Relaxed structures: Pnma CaTiO3(100) on F-43m ScPdSb(110)

2 cells of CaTiO3(100) on 3 of ScPdSb(110), with [010] along [1-1-2]; the film is strained by +2.2% and +1.7% in the plane and −1.3% along its normal. The learned potential PET-MAD placed the film on the substrate, for up to three pairs of terminations. DFT then relaxed up to 6 Å on each side of the interface, with the rest of the substrate held and the rest of the film rigid, and the same atoms of each slab alone.

The interface (28 Ca, 84 O, 30 Pd, 30 Sb, 30 Sc and 28 Ti atoms), relaxed in r2SCAN+rVV10:
230
Lattice="4.4745 6.3279 0 -8.949 6.3279 0 0 0 53.76" pbc="T T F"
Sb -6.704 6.231 6.897
Sb -2.229 6.231 6.897
Sb 2.246 6.231 6.897
Pd 0.005 1.503 7.162
Sc -2.232 3.106 7.182
Pd -4.469 7.831 7.162
Pd 0.005 7.831 7.162
Sc -6.707 9.434 7.182
Sc -2.232 9.434 7.182
Sb -4.473 3.171 9.283
Sb 0.001 3.171 9.283
Pd -2.237 4.744 9.318
Pd 2.237 4.744 9.318
Sc -4.471 6.318 9.256
Sc 0.003 6.318 9.256
Sb -4.473 9.499 9.283
Pd -2.237 11.072 9.318
Sc -4.471 12.646 9.256
Pd 0 1.582 11.524
Sc -2.237 3.164 11.524
Sc 2.237 3.164 11.524
Sb -6.712 6.328 11.524
Sb -2.237 6.328 11.524
Sb 2.237 6.328 11.524
Pd -4.474 7.91 11.524
Pd 0 7.91 11.524
Sc -2.237 9.492 11.524
Sc 0 0 13.761
Sb -4.475 3.164 13.761
Sb 0 3.164 13.761
Pd -6.712 4.746 13.761
Pd -2.237 4.746 13.761
Pd 2.237 4.746 13.761
Sc -4.474 6.328 13.761
Sc 0 6.328 13.761
Sb -4.474 9.492 13.761
Pd 0 1.582 15.998
Sc -2.237 3.164 15.998
Sc 2.237 3.164 15.998
Sb -6.712 6.328 15.998
Sb -2.237 6.328 15.998
Sb 2.237 6.328 15.998
Pd -4.474 7.91 15.998
Pd 0 7.91 15.998
Sc -2.237 9.492 15.998
Sc 0 0 18.236
Sb -4.475 3.164 18.236
Sb 0 3.164 18.236
Pd -6.712 4.746 18.236
Pd -2.237 4.746 18.236
Pd 2.237 4.746 18.236
Sc -4.474 6.328 18.236
Sc 0 6.328 18.236
Sb -4.474 9.492 18.236
Pd 0 1.582 20.473
Sc -2.237 3.164 20.473
Sc 2.237 3.164 20.473
Sb -6.712 6.328 20.473
Sb -2.237 6.328 20.473
Sb 2.237 6.328 20.473
Pd -4.474 7.91 20.473
Pd 0 7.91 20.473
Sc -2.237 9.492 20.473
Sb -4.463 3.156 22.738
Sb 0.004 3.186 22.67
Pd -2.227 4.754 22.697
Pd 2.246 4.755 22.667
Sc -8.93 6.325 22.69
Sc -4.464 6.311 22.697
Sc 0.005 6.364 22.736
Sb -4.454 9.496 22.682
Pd -2.221 11.059 22.714
Sc -6.677 9.427 24.811
Pd 0.035 1.572 24.857
Sb -2.146 6.351 24.929
Sb 2.244 6.369 24.862
Pd -4.447 7.878 24.868
Sc -2.185 3.174 24.954
Sb -6.726 6.288 24.968
Sc -2.217 9.472 25.007
Pd 0.052 7.963 25.053
Pd 2.342 4.607 26.851
Pd -2.067 4.646 26.967
Sc -4.352 6.229 26.997
Pd -2.222 10.974 27.141
Sc -0.176 0.141 27.246
Sb 0.196 3.103 27.206
Sb -4.539 9.364 27.206
Sb -4.392 3.168 27.367
Sc 0.736 6.549 27.634
O 2.657 7.269 28.198
O -0.924 5.976 28.674
O -3.534 6.715 28.671
O -3.707 12.105 28.888
O 1.289 6.081 29.831
Ti -4.444 7.852 29.835
Ti -2.215 1.599 29.936
Ti -0.171 4.825 29.933
Ca -3.352 4.856 30.02
O -5.878 6.575 29.982
Ca -7.735 7.881 30.024
O -3.109 9.347 30.044
Ti -2.425 11.094 29.968
O -1.581 3.374 30.074
Ca 3.279 4.838 30.087
Ca -1.288 7.891 30.072
O -0.861 0.881 30.926
O 1.009 3.667 30.948
O -5.329 4.119 30.934
O -3.455 6.922 31.176
O -5.511 8.957 31.156
O 0.9 8.334 31.255
O -0.962 5.683 31.388
O -3.412 11.576 31.471
Ca -5.654 6.36 32.414
Ca -1.19 3.246 32.467
Ti 2.145 3.244 32.522
O 2.934 5.046 32.468
O -1.536 8.178 32.528
Ti -0.119 9.532 32.541
O -3.136 4.55 32.589
Ti 4.375 6.367 32.644
O -7.61 7.734 32.577
Ca -3.501 9.499 32.646
Ti -2.344 6.409 32.653
Ca 0.976 6.402 32.72
O -1.209 1.22 33.648
O -5.698 4.357 33.645
O 0.697 3.893 33.657
O -3.788 6.974 33.743
O 0.719 8.612 34.04
O -5.631 9.075 33.991
O -1.19 5.929 34.099
O -3.805 11.824 34.12
Ca 1.018 1.635 35.055
Ca -3.456 4.799 35.055
Ti -0.08 4.785 35.238
O 1.368 6.131 35.152
Ti -4.555 7.949 35.238
Ti 2.156 7.946 35.237
O -3.107 9.295 35.152
Ti -2.318 11.11 35.237
O -1.527 3.432 35.324
O -6.002 6.596 35.324
Ca 3.297 4.767 35.419
Ca -1.178 7.931 35.419
O -0.855 0.944 36.368
O 1.042 3.627 36.369
O -5.329 4.108 36.368
O -3.433 6.791 36.369
O -0.856 5.692 36.792
O 1.041 8.371 36.792
O -5.331 8.856 36.792
O -3.433 11.535 36.792
Ca -1.177 3.183 37.742
Ca -5.651 6.347 37.742
O 2.948 5.014 37.838
O -1.526 8.178 37.838
Ti 2.157 3.201 37.923
Ti -2.318 6.365 37.923
Ti 4.396 6.366 37.921
Ti -0.079 9.53 37.921
O -3.107 4.549 38.009
O -7.582 7.713 38.009
Ca 1.018 6.381 38.105
Ca -3.456 9.544 38.105
O -1.202 1.191 39.053
O 0.695 3.871 39.055
O -5.676 4.355 39.053
O -3.78 7.035 39.055
O -1.202 5.937 39.48
O 0.697 8.617 39.477
O -5.676 9.101 39.48
O -3.777 11.781 39.477
Ca 1.018 1.635 40.428
Ca -3.456 4.799 40.428
O 1.368 6.131 40.524
O -3.107 9.295 40.524
Ti -0.08 4.785 40.61
Ti -4.555 7.949 40.61
Ti 2.156 7.946 40.609
Ti -2.318 11.11 40.609
O -1.527 3.432 40.696
O -6.002 6.596 40.696
Ca 3.297 4.767 40.791
Ca -1.178 7.931 40.791
O -0.855 0.944 41.74
O 1.042 3.627 41.741
O -5.329 4.108 41.74
O -3.433 6.791 41.741
O -0.847 5.686 42.183
O 1.048 8.367 42.181
O -5.322 8.85 42.183
O -3.426 11.531 42.181
Ca -1.141 3.162 43.033
Ca -5.616 6.326 43.033
O 2.975 4.992 43.238
O -1.5 8.156 43.238
Ti 2.228 3.159 43.337
Ti -2.247 6.322 43.337
Ti 4.471 6.324 43.335
Ti -0.004 9.488 43.335
O -3.12 4.558 43.375
Ca 1.066 6.348 43.442
O -7.595 7.722 43.375
Ca -3.408 9.512 43.442
O -1.312 1.225 44.313
O 0.627 3.965 44.315
O -5.786 4.389 44.313
O -3.847 7.128 44.315
O -1.387 5.954 44.947
O 0.617 8.786 44.944
O -5.862 9.118 44.947
O -3.857 11.95 44.944
Ti -2.102 1.565 45.91
Ca 1.104 1.577 45.885
Ti 0.045 4.601 45.91
Ti -6.576 4.729 45.91
Ca -3.37 4.74 45.885
O 1.152 6.285 45.874
Ti -4.43 7.765 45.91
O -3.322 9.45 45.874
O -1.515 3.425 46.145
Ca 3.156 4.87 46.084
O -5.989 6.589 46.145
Ca -1.319 8.034 46.084
O -0.91 0.751 46.898
O 1.208 3.747 46.9
O -5.385 3.915 46.898
O -3.267 6.911 46.9

The strained slab of Pnma CaTiO3(100) alone (28 Ca, 84 O and 28 Ti atoms), relaxed in r2SCAN+rVV10:
140
Lattice="4.4745 6.3279 0 -8.949 6.3279 0 0 0 32" pbc="T T F"
O -1.297 5.79 7.027
O 0.823 8.789 7.025
O -5.771 8.955 7.026
O -3.652 11.952 7.023
O 1.422 6.115 7.791
O -3.051 9.279 7.788
Ca -3.242 4.668 7.864
Ca -7.716 7.832 7.865
Ca 3.286 4.8 8.049
Ti -0.138 4.943 8.024
Ca -1.188 7.963 8.048
Ti 2.007 7.977 8.023
Ti -4.612 8.108 8.022
Ti -2.468 11.141 8.021
O -1.256 3.264 8.077
O -5.73 6.426 8.074
O -0.725 0.745 8.965
O 1.296 3.601 8.965
O -5.2 3.909 8.966
O -3.18 6.765 8.966
O -0.726 5.594 9.613
O 1.196 8.313 9.612
O -5.2 8.757 9.612
O -3.278 11.477 9.61
Ca -1.181 3.213 10.5
Ca -5.653 6.375 10.496
Ti -0.093 0.075 10.588
Ti -4.567 3.24 10.589
Ti 2.143 3.244 10.589
O 3.019 4.984 10.57
Ti -2.331 6.41 10.589
O -1.457 8.148 10.571
O -3.089 4.555 10.656
O -7.561 7.718 10.655
Ca 1.047 6.383 10.893
Ca -3.429 9.548 10.894
O -1.154 1.183 11.726
O 0.739 3.859 11.727
O -5.63 4.347 11.726
O -3.736 7.024 11.727
O -1.157 5.903 12.194
O 0.761 8.615 12.194
O -5.631 9.068 12.194
O -3.713 11.778 12.193
Ca 1.05 1.635 13.125
Ca -3.424 4.799 13.125
O 1.4 6.131 13.222
O -3.075 9.295 13.222
Ti -2.286 1.618 13.307
Ti -6.761 4.782 13.307
Ti -0.048 4.784 13.308
Ti -4.523 7.948 13.308
O -1.495 3.431 13.394
O -5.969 6.596 13.394
Ca 3.329 4.767 13.489
Ca -1.146 7.931 13.489
O -0.822 0.944 14.438
O 1.074 3.627 14.439
O -5.297 4.108 14.438
O -3.401 6.791 14.439
O -0.824 5.692 14.862
O 1.073 8.371 14.861
O -5.299 8.856 14.862
O -3.401 11.535 14.861
Ca -1.144 3.183 15.812
Ca -5.619 6.347 15.812
O 2.98 5.013 15.908
O -1.494 8.178 15.908
Ti -0.047 0.038 15.991
Ti -4.521 3.202 15.991
Ti 2.189 3.2 15.993
Ti -2.286 6.364 15.993
O -3.075 4.549 16.079
O -7.55 7.713 16.079
Ca 1.051 6.38 16.175
Ca -3.424 9.544 16.175
O -1.17 1.191 17.123
O 0.727 3.871 17.125
O -5.644 4.355 17.123
O -3.748 7.035 17.125
O 0.73 8.617 17.547
O -3.745 11.781 17.547
O -1.17 5.937 17.55
O -5.644 9.101 17.55
Ca 1.05 1.635 18.497
Ca -3.424 4.799 18.497
O 1.4 6.131 18.594
O -3.075 9.295 18.594
Ti -2.286 1.618 18.679
Ti -6.761 4.782 18.679
Ti -0.048 4.784 18.68
Ti -4.523 7.948 18.68
O -1.495 3.431 18.766
O -5.969 6.596 18.766
Ca 3.329 4.767 18.861
Ca -1.146 7.931 18.861
O -0.822 0.944 19.81
O 1.074 3.627 19.811
O -5.297 4.108 19.81
O -3.401 6.791 19.811
O -0.815 5.686 20.253
O 1.08 8.367 20.251
O -5.29 8.849 20.253
O -3.394 11.531 20.251
Ca -1.109 3.162 21.102
Ca -5.584 6.326 21.102
O 3.007 4.992 21.308
O -1.468 8.156 21.308
Ti -4.446 3.159 21.405
O -3.088 4.557 21.445
Ti -8.921 6.323 21.405
Ti -2.215 6.322 21.406
O -7.562 7.721 21.445
Ti -6.689 9.486 21.406
Ca 1.099 6.348 21.512
Ca -3.376 9.512 21.512
O -1.279 1.224 22.383
O 0.659 3.964 22.385
O -5.754 4.388 22.383
O -3.815 7.128 22.385
O -1.355 5.954 23.017
O 0.649 8.786 23.014
O -5.83 9.118 23.017
O -3.825 11.949 23.014
O 1.184 6.285 23.944
O -3.29 9.449 23.944
Ti -2.07 1.565 23.979
Ti 0.077 4.601 23.98
Ti -6.544 4.729 23.979
Ca -3.338 4.74 23.955
Ti -4.398 7.764 23.98
Ca -7.813 7.904 23.955
O -1.483 3.425 24.215
Ca 3.188 4.87 24.154
O -5.957 6.589 24.215
Ca -1.287 8.033 24.154
O -0.878 0.751 24.968
O 1.24 3.747 24.97
O -5.353 3.915 24.968
O -3.235 6.911 24.97
